Relaxed crystal structures

CH2O2 (Pna21), relaxed in r2SCAN:
{"group": "Pna2_1", "cell": {"a": 10.372, "b": 3.525, "c": 5.353}, "sites": [["C", "4a", 0.1608, 0.1994, 0], ["O", "4a", 0.0889, 0.373, 0.1634], ["O", "4a", 0.2778, 0.16, 0.0224], ["H", "4a", 0.1445, 0.4726, 0.3064], ["H", "4a", 0.1069, 0.0892, 0.8401]]}

Ca3H2CO4 (C2), relaxed in r2SCAN:
{"group": "C2", "cell": {"a": 6.055, "b": 3.486, "c": 10.243, "beta": 90.36}, "sites": [["Ca", "2a", 0, 0, 0], ["Ca", "4c", 0.6701, -0.0014, 0.2664], ["O", "4c", 0.3348, 0.0002, 0.1329], ["O", "4c", 0.0016, 0.981, 0.383], ["C", "2b", 0, 0.1897, 0.5], ["H", "4c", 0.145, 0.3798, 0.5027]]}

Be3HCO3(OH) (P1), relaxed in r2SCAN:
{"group": "P1", "cell": {"a": 11.615, "b": 2.66, "c": 4.466, "alpha": 89.84, "beta": 101.85, "gamma": 83.54}, "sites": [["Be", "1a", 0.278, 0.861, 0.253], ["Be", "1a", 0.1356, 0.9331, 0.6772], ["Be", "1a", 0.0704, 0.4641, 0.1408], ["Be", "1a", 0.9299, 0.5382, 0.5661], ["Be", "1a", 0.8642, 0.0699, 0.0316], ["Be", "1a", 0.724, 0.1399, 0.461], ["O", "1a", 0.2683, 0.8784, 0.6112], ["O", "1a", 0.1408, 0.929, 0.0529], ["O", "1a", 0.0662, 0.4708, 0.5145], ["O", "1a", 0.9337, 0.5323, 0.9435], ["O", "1a", 0.8592, 0.0736, 0.4025], ["O", "1a", 0.7313, 0.1274, 0.8265], ["O", "1a", 0.3489, 0.3255, 0.1907], ["O", "1a", 0.6509, 0.6782, 0.3189], ["C", "1a", 0.4702, 0.2672, 0.1807], ["C", "1a", 0.5295, 0.7375, 0.3315], ["H", "1a", 0.4812, 0.2646, 0.9414], ["H", "1a", 0.5188, 0.7403, 0.5713], ["H", "1a", 0.303, 0.1737, 0.6989], ["H", "1a", 0.6937, 0.8484, 0.8888]]}

Be3HCO3(OH) (Pm), relaxed in r2SCAN:
{"group": "Pm", "cell": {"a": 2.657, "b": 5.378, "c": 10.807, "beta": 97.87}, "sites": [["Be", "2c", 0.518, 0.2519, 0.088], ["Be", "1a", 0.1164, 0, 0.2636], ["Be", "1b", 0.1176, 0.5, 0.2679], ["Be", "2c", 0.7164, 0.2448, 0.4441], ["O", "1a", 0.4822, 0, 0.0029], ["O", "1b", 0.4568, 0.5, -0.0001], ["O", "2c", 0.0674, 0.2533, 0.1769], ["O", "1a", 0.6641, 0, 0.3496], ["O", "1b", 0.6694, 0.5, 0.3605], ["O", "2c", 0.2642, 0.2171, 0.5299], ["C", "1a", 0.3066, 0, 0.6061], ["C", "1a", 0.8506, 0, 0.685], ["H", "2c", 0.8834, 0.1654, 0.7441], ["H", "1a", 0.145, 0, 0.9553], ["H", "1b", 0.7446, 0.5, 0.9535]]}
